Relaxed point defects in MnNbO4 (P-1)

Each is one defect in a periodic cell, named by the atoms that it adds and removes. Nearby atoms may have rearranged, and its site needn't be the most stable one. Unless it was free, the lattice is the bulk crystal's, which may come from another functional.

One O vacancy (Mn16Nb16O63, net moment 2 μB), relaxed in r2SCAN:
95
Lattice="-0.2527 -9.9688 0.0263 0.8769 0.5349 11.3434 -9.2855 -14.6362 5.6597" pbc="T T T"
O -1.102 -7.111 2.06
O -0.955 -2.094 2.112
O -3.815 -15.271 2.223
O -3.696 -10.212 2.249
O -0.914 -4.452 3.399
O -5.803 -14.369 3.482
O -1.007 -9.417 3.495
Mn 0.004 -6.128 3.542
O -3.601 -12.557 3.586
O -3.506 -7.607 3.575
Mn -4.761 -15.965 3.773
Mn -4.639 -10.965 3.762
Nb -7.232 -18.401 4.705
Nb -7.101 -13.443 4.683
Nb -2.338 -13.427 4.675
Nb -2.264 -8.468 4.725
O -1.031 -6.821 4.913
O -5.962 -16.768 5.023
O -3.321 -14.987 5.049
O -5.859 -11.777 4.973
O -0.925 -1.825 4.987
O -8.166 -19.976 5.053
O -8.058 -14.982 5.051
O -3.241 -10.035 5.12
O -0.803 -4.355 6.148
O -5.846 -14.279 6.243
O -5.74 -9.3 6.248
O -8.154 -22.513 6.349
O -3.191 -12.547 6.349
O -1.07 -9.311 6.3
O -3.034 -7.48 6.272
O -8.004 -17.503 6.371
Nb -6.667 -10.886 6.612
Nb -1.873 -5.88 6.6
Nb -6.759 -15.862 6.687
Nb -2.043 -10.888 6.717
Mn -4.33 -8.38 7.542
Mn -9.354 -23.358 7.606
Mn -9.189 -18.308 7.622
Mn -4.413 -13.318 7.568
Mn 0.484 -3.394 7.606
O -5.442 -11.727 7.728
Mn 0.29 -8.374 7.657
O -3.321 -14.874 7.759
O -0.689 -6.777 7.773
O -0.54 -1.808 7.785
O -8.201 -19.949 7.852
O -5.666 -16.624 7.943
O -8.062 -14.972 7.884
O -3.249 -10.111 7.967
O -5.427 -13.97 9.078
O -0.481 -4.138 9.135
O -8.125 -22.26 9.24
O -5.392 -9.186 9.235
O -0.612 -9.135 9.18
O -3.057 -7.492 9.175
O -8.039 -17.376 9.33
O -3.251 -12.33 9.341
Mn -9.019 -15.703 9.408
Mn -4.216 -15.644 9.416
Mn 0.531 -5.767 9.383
Mn 0.666 -0.763 9.428
Mn -4.292 -10.738 9.458
Nb -6.633 -13.2 10.292
Nb -6.563 -17.904 10.368
Nb -1.961 -13.166 10.38
Nb -1.914 -8.245 10.376
O -0.654 -6.584 10.642
O -5.477 -16.474 10.744
O -5.539 -11.519 10.714
O -0.521 -1.571 10.678
O -7.575 -14.77 10.77
O -2.908 -14.761 10.78
O -2.858 -9.81 10.835
O -5.965 -19.158 11.811
O -0.468 -4.097 11.929
O -7.81 -22.18 12.042
O -7.583 -17.208 12.034
O -5.46 -13.985 11.96
O -0.615 -9.108 11.981
O -2.691 -7.305 12.036
O -2.768 -12.317 12.084
Nb -1.433 -5.653 12.274
Nb -6.425 -15.535 12.419
Nb -1.576 -10.645 12.393
Nb -6.28 -10.821 12.496
Mn -3.921 -13.119 13.346
Mn -3.791 -8.032 13.394
O -7.808 -19.675 13.537
O -5.166 -16.463 13.451
O -4.925 -11.484 13.522
O -7.662 -14.626 13.584
O -4.826 -8.822 14.797
O -7.64 -21.958 14.864
O -7.565 -16.978 14.933
